Relaxed structures: amorphous Fe72Nb16P12

A learned potential made each cell by melting and quenching, and DFT then relaxed it at 0 K.

A cell of the glass, with its volume free (Fe72Nb16P12), relaxed in r2SCAN:
100
Lattice="10.8631 0 0 0 10.8631 0 0 0 10.8631" pbc="T T T"
Fe 7.06 7.466 0.143
Fe 5.227 9.311 0.125
Nb 9.081 5.596 0.157
Nb 8.099 2.441 0.283
Fe 6.687 4.653 0.287
Fe 0.746 6.217 0.384
Fe 9.546 8.31 0.411
Fe 8.922 10.855 0.428
P 6.666 0.356 0.676
Fe 0.301 10.275 0.677
Fe 1.602 1.257 0.89
Fe 0.308 3.682 0.912
Fe 3.123 7.162 0.933
Fe 2.979 3.055 1.22
Fe 2.816 9.821 1.168
Fe 4.612 4.768 1.347
Fe 5.363 2.245 1.477
Fe 7.353 9.262 1.887
Fe 10.218 1.605 1.971
Fe 6.846 6.084 2.094
Fe 8.69 3.89 2.188
Nb 0.868 8.182 2.343
Fe 5.215 10.64 2.288
P 10.378 5.786 2.388
Fe 4.971 8.199 2.374
P 9.76 10.064 2.497
Fe 3.38 1.137 2.562
Nb 1.995 5.18 2.627
Fe 9.138 7.702 2.84
Nb 7.756 1.073 2.899
Fe 6.433 3.744 2.913
P 1.442 2.511 3.006
Fe 1.115 0.076 3.058
Fe 4.734 5.981 3.33
Fe 3.836 3.476 3.532
P 2.901 7.364 3.482
Fe 10.513 3.859 3.63
Fe 6.85 7.706 3.87
Nb 3.2 9.855 4.055
Fe 5.445 1.728 4.249
Nb 8.465 5.435 4.323
Fe 8.431 9.83 4.291
Fe 5.964 9.911 4.452
Fe 10.792 9.327 4.579
Fe 0.204 6.414 4.713
Fe 2.603 1.389 4.792
Nb 10.554 1.565 4.814
Fe 7.964 2.992 4.771
Fe 1.641 3.856 4.991
Fe 4.552 7.71 5.021
P 8.874 7.825 5.143
Nb 5.717 4.528 5.225
Fe 3.127 5.654 5.383
Fe 7.513 0.712 5.552
Fe 1.918 8.071 5.564
Fe 3.827 3.039 6.05
Fe 4.571 0.415 6.097
Nb 6.633 6.817 6.406
Nb 10.425 4.041 6.456
Fe 1.181 10.541 6.483
Fe 9.665 10.727 6.453
P 1.604 2.187 6.598
P 5.323 9.058 6.618
P 8.839 2.113 6.729
Fe 9.193 6.416 6.758
Fe 10.508 8.347 6.784
Fe 7.735 4.385 6.997
Fe 1.188 6.166 6.959
Nb 6.185 2.221 7.097
Nb 7.728 9.358 7.085
Fe 3.243 9.609 7.064
Fe 3.77 7.189 7.35
Fe 2.319 4.072 7.79
Fe 10.857 1.547 7.938
Nb 4.802 4.877 7.995
Fe 3.619 1.622 8.1
P 1.561 8.493 8.075
Fe 8.293 0.757 8.551
P 9.361 5.314 8.572
Fe 5.042 10.452 8.573
Fe 8.98 3.116 8.832
Fe 5.863 8.03 8.756
Fe 8.48 7.67 8.875
Fe 7.053 5.8 8.959
Fe 10.786 7.034 9.043
Nb 10.209 9.807 9.015
P 6.663 3.514 9.207
Fe 2.352 6.473 9.166
Fe 0.48 4.442 9.331
Nb 1.98 10.782 9.351
Fe 6.108 1.309 9.63
Fe 3.525 8.593 9.605
Fe 1.972 2.56 9.771
Fe 7.457 9.659 9.851
Fe 4.442 3.256 10.037
Fe 10.515 1.616 10.244
Fe 4.861 6.446 10.322
Fe 1.282 8.418 10.498
Fe 2.649 4.811 10.629
Fe 3.935 0.855 10.803

A cell of the glass, with its volume free (Fe72Nb16P12), relaxed in r2SCAN:
100
Lattice="10.8797 0 0 0 10.8797 0 0 0 10.8797" pbc="T T T"
Fe 8.784 3.876 0.006
Fe 4.618 4.401 0.019
Fe 0.496 3.888 0.107
Fe 0.452 9.971 0.087
Fe 10.517 1.559 0.202
Fe 2.05 1.023 0.404
P 8.279 6.675 0.523
Fe 4.257 2.12 0.597
Fe 2.922 8.053 0.667
P 3.807 10.586 0.736
Fe 6.518 3.135 1.079
Fe 7.272 8.875 1.081
Fe 8.905 10.666 1.122
Fe 1.317 6.084 1.323
Nb 5.881 6.639 1.325
Nb 6.251 0.612 1.367
Fe 2.672 3.78 1.377
Fe 9.977 5.555 1.538
P 3.549 5.899 1.6
Fe 0.186 8.313 1.825
P 0.981 2.375 1.892
Fe 9.441 2.85 2.089
Fe 7.73 4.858 2.059
Fe 2.106 9.941 2.162
Fe 0.161 0.37 2.468
Nb 4.816 9.252 2.542
Fe 4.823 4.082 2.739
Nb 3.499 1.26 2.862
Fe 0.617 4.309 2.878
Nb 8.685 7.357 3.01
Fe 2.373 7.64 3.002
P 9.572 9.685 3.213
Fe 8.597 0.972 3.399
Fe 7.344 9.828 3.394
Fe 2.617 5.242 3.731
Fe 0.292 6.541 3.695
Fe 4.442 6.724 3.657
P 6.406 7.851 3.764
Nb 7.143 2.917 3.866
Fe 9.293 4.66 3.987
Fe 5.82 0.626 4.101
Fe 0.056 2.393 4.127
Fe 0.666 9.032 4.149
Fe 6.673 5.634 4.151
P 1.7 0.386 4.422
Fe 3.213 9.393 4.468
P 4.782 2.588 4.738
Fe 2.565 3.082 4.667
Fe 10.349 0.283 4.991
Fe 8.729 6.502 5.494
Fe 2.442 7.115 5.49
Fe 6.083 9.622 5.544
Fe 3.761 0.596 5.614
Nb 0.553 4.766 5.625
Fe 4.616 4.888 5.581
Fe 9.076 9.192 5.574
Fe 7.786 0.549 5.731
Fe 5.185 7.397 5.77
P 7.774 4.363 5.876
Fe 10.803 7.482 5.976
Fe 9.263 2.501 6.054
Nb 1.309 9.803 6.543
Nb 1.23 1.905 6.588
Fe 6.365 2.641 6.611
P 7.321 8.051 6.657
Fe 3.816 9.173 6.785
Fe 2.682 4.614 6.95
Fe 4.059 2.517 7.092
Fe 9.607 4.941 7.196
Fe 10.003 0.305 7.276
Fe 5.703 0.328 7.422
Nb 6.576 5.892 7.51
Fe 3.768 6.771 7.575
P 3.007 0.43 7.808
Fe 9.248 7.469 7.846
Fe 1.184 6.849 7.856
Fe 8.102 9.756 7.866
Fe 7.913 1.27 8.091
Fe 5.617 8.713 8.226
Fe 7.837 3.693 8.336
Fe 0.843 4.431 8.388
Fe 4.708 4.489 8.424
Fe 10.783 9.118 8.55
Nb 10.181 2.614 8.775
Fe 1.016 0.488 9.049
Nb 2.793 8.948 9.194
Nb 2.591 2.736 9.298
Nb 5.853 2.331 9.412
Fe 4.418 0.262 9.541
P 9.497 0.052 9.563
Nb 9.942 5.8 9.612
Fe 7.209 7.613 9.613
Fe 4.883 6.732 9.718
Nb 2.531 5.693 9.831
Fe 7.01 10.438 9.874
Fe 6.844 5.079 10.181
Fe 0.688 7.596 10.366
Fe 9.21 8.727 10.352
Fe 8.105 1.708 10.574
Fe 5.162 8.976 10.677

A cell of the glass, with its volume free (Fe72Nb16P12), relaxed in r2SCAN:
100
Lattice="10.8827 0 0 0 10.8827 0 0 0 10.8827" pbc="T T T"
Nb 6.778 4.992 0.013
Fe 4.33 3.826 0.119
P 9.524 4.074 0.273
P 2.093 7.387 0.332
Fe 3.996 6.123 0.455
Fe 8.005 2.29 0.656
Fe 4.069 8.735 0.746
Fe 1.071 3.411 0.788
Fe 9.001 6.333 0.994
Nb 6.304 10.664 1.206
Fe 3.651 0.222 1.387
Fe 5.941 2.825 1.623
P 8.695 0.416 1.722
Fe 1.412 1.128 1.686
Fe 2.167 5.298 1.802
Nb 6.335 7.339 1.801
Fe 10.677 10.218 1.769
Fe 8.731 8.756 1.88
Nb 0.346 7.513 2.048
Fe 10.603 4.858 2.198
Fe 10.031 2.306 2.337
Nb 3.336 2.917 2.289
Fe 8.162 4.264 2.277
Fe 5.027 5.123 2.291
Fe 3.364 7.303 2.575
Fe 2.085 9.603 2.72
Fe 4.779 9.472 3.163
Fe 7.515 1.827 3.259
Fe 5.023 1.229 3.351
Fe 9.001 6.643 3.524
Fe 1.141 3.126 3.6
Fe 0.404 0.371 3.841
Fe 2.696 0.798 3.764
Fe 7.369 8.524 3.851
Fe 8.888 10.73 3.869
P 5.361 3.532 3.967
Fe 6.957 5.293 3.964
Fe 5.255 6.981 4.121
Fe 10.295 8.916 4.1
Fe 0.691 5.814 4.158
P 1.501 7.869 4.251
Fe 9.628 4.428 4.453
Nb 3.27 5.317 4.461
Fe 6.543 10.687 4.46
Fe 10.001 2.103 4.763
Fe 3.505 8.375 4.934
Fe 7.69 3.289 5.132
Fe 4.122 10.861 5.447
Nb 3.451 2.724 5.482
Fe 1.649 9.864 5.47
Fe 5.83 1.877 5.639
Fe 5.695 8.841 5.645
Fe 1.155 4.153 5.848
Fe 6.987 6.79 5.763
Fe 8.164 0.992 5.884
Fe 1.32 1.416 5.943
Fe 8.221 9.309 6.068
Fe 5.632 4.571 6.266
Fe 10.308 10.825 6.323
Fe 10.381 5.89 6.354
Fe 1.857 6.902 6.448
Fe 10.687 8.353 6.385
Fe 4.467 6.777 6.56
Fe 8.21 4.922 6.734
Nb 10.024 2.987 7.121
P 8.726 7.238 7.081
P 4.05 9.184 7.245
Fe 3.235 4.894 7.26
Nb 6.149 10.863 7.319
Fe 7.218 2.51 7.507
Fe 3.213 0.794 7.571
Fe 1.972 2.953 7.88
Fe 1.801 9.735 7.871
Nb 6.325 7.923 8.048
Fe 0.974 5.343 8.109
Fe 8.736 0.544 8.328
Fe 0.677 1.087 8.371
Nb 4.684 2.772 8.44
P 6.844 4.524 8.45
Fe 0.497 7.755 8.642
Fe 8.835 8.88 8.553
Nb 3.176 7.449 8.938
Fe 4.847 5.375 8.976
Nb 9.23 5.866 9.14
P 10.645 10.039 9.056
Fe 8.52 3.21 9.319
Fe 0.166 3.482 9.416
P 6.896 9.913 9.577
Nb 4.38 10.393 9.552
Fe 6.797 1.349 9.7
Fe 2.55 4.508 9.743
Fe 2.444 1.797 10.194
P 5.485 7.303 10.267
Fe 7.667 7.924 10.573
Nb 10.421 1.381 10.673
Fe 0.444 5.773 10.667
Fe 10.144 8.227 10.695
Nb 1.644 9.857 10.733
Fe 8.797 10.248 10.66
P 4.802 1.636 10.837

A cell of the glass, with its volume free (Fe72Nb16P12), relaxed in r2SCAN:
100
Lattice="10.857 0 0 0 10.857 0 0 0 10.857" pbc="T T T"
Fe 4.285 1.479 0.053
Fe 3.015 6.669 0.056
Fe 1.304 0.964 0.27
Fe 8.597 6.054 0.299
Fe 0.283 7.02 0.499
P 6.621 4.718 0.592
Nb 4.929 8.439 0.55
Nb 4.064 4.114 0.668
Fe 10.478 4.489 0.907
Fe 9.885 1.921 1.187
Fe 1.557 3.118 1.185
Fe 7.898 10.841 1.237
Nb 6.78 2.362 1.299
Fe 8.81 8.499 1.284
Fe 0.34 9.962 1.509
Fe 2.892 10.445 1.535
Fe 6.935 6.835 1.949
Fe 2.222 7.99 1.913
Fe 5.351 0.163 1.966
P 3.382 1.89 1.988
Fe 1.747 5.554 2.037
Fe 8.397 4.31 2.24
Fe 4.232 6.38 2.207
Fe 9.683 6.276 2.517
Fe 5.792 4.658 2.676
P 10.51 8.39 2.931
Fe 4.204 8.98 2.95
Fe 7.013 9.326 2.982
Fe 9.376 10.5 3.111
Nb 1.053 1.378 3.154
Fe 3.174 3.93 3.153
Fe 0.26 3.959 3.183
Fe 7.313 1.09 3.543
Fe 5.08 2.399 3.458
Fe 9.31 2.409 3.52
Fe 1.675 9.496 3.696
Fe 3.441 0.549 3.828
Fe 5.631 7.398 4.019
Fe 7.359 5.769 4.069
P 7.168 3.436 4.232
Fe 3.024 6.951 4.205
Fe 0.496 6.783 4.28
Fe 8.598 7.814 4.324
Fe 5.551 10.52 4.49
Fe 1.868 4.774 4.865
Nb 9.436 4.916 4.912
P 10.111 0.856 5.004
Nb 4.89 4.875 5.056
Fe 3.539 9.243 5.223
Fe 3.021 2.647 5.295
Nb 10.448 9.314 5.439
P 6.766 8.709 5.5
Fe 7.934 10.674 5.506
Fe 1.527 0.244 5.668
Nb 5.941 1.917 5.944
Fe 8.511 2.31 5.878
P 3.877 0.522 6.109
Nb 0.315 2.843 6.099
Fe 1.714 7.862 6.096
Fe 7.31 6.608 6.354
Fe 4.747 7.613 6.407
P 0.642 5.617 6.467
Fe 7.032 4.267 6.607
Fe 3.103 5.874 6.783
Fe 9.873 7.106 6.88
Fe 5.584 9.961 7.028
Fe 4.165 3.558 7.3
Fe 9.666 0.581 7.391
Fe 2.347 1.786 7.432
Fe 9.54 4.743 7.38
Nb 8.325 9.066 7.562
P 5.469 5.687 7.736
Nb 2.805 9.677 7.675
Fe 7.192 0.772 7.945
Fe 1.621 4.166 7.929
Fe 0.146 9.145 7.898
Fe 4.643 1.278 8.244
Fe 8.44 2.904 8.163
Fe 6.125 8.058 8.506
Fe 0.835 0.471 8.608
Fe 7.813 5.908 8.683
Nb 1.32 6.866 8.658
Fe 3.847 7.596 8.764
Fe 3.615 5.126 9.1
Nb 5.988 3.404 9.229
Nb 10.809 2.682 9.455
Fe 2.842 2.824 9.549
Fe 10.204 5.351 9.481
Fe 4.848 10.044 9.548
P 2.867 0.456 9.56
Fe 9.652 7.808 9.583
Fe 7.463 9.847 9.868
P 6.231 0.89 10.149
Fe 8.374 1.431 10.08
Fe 5.561 6.168 10.159
Nb 10.019 10.427 10.159
Nb 1.894 9.095 10.344
Fe 1.562 4.853 10.406
Fe 8.507 3.737 10.497
P 7.297 7.745 10.491
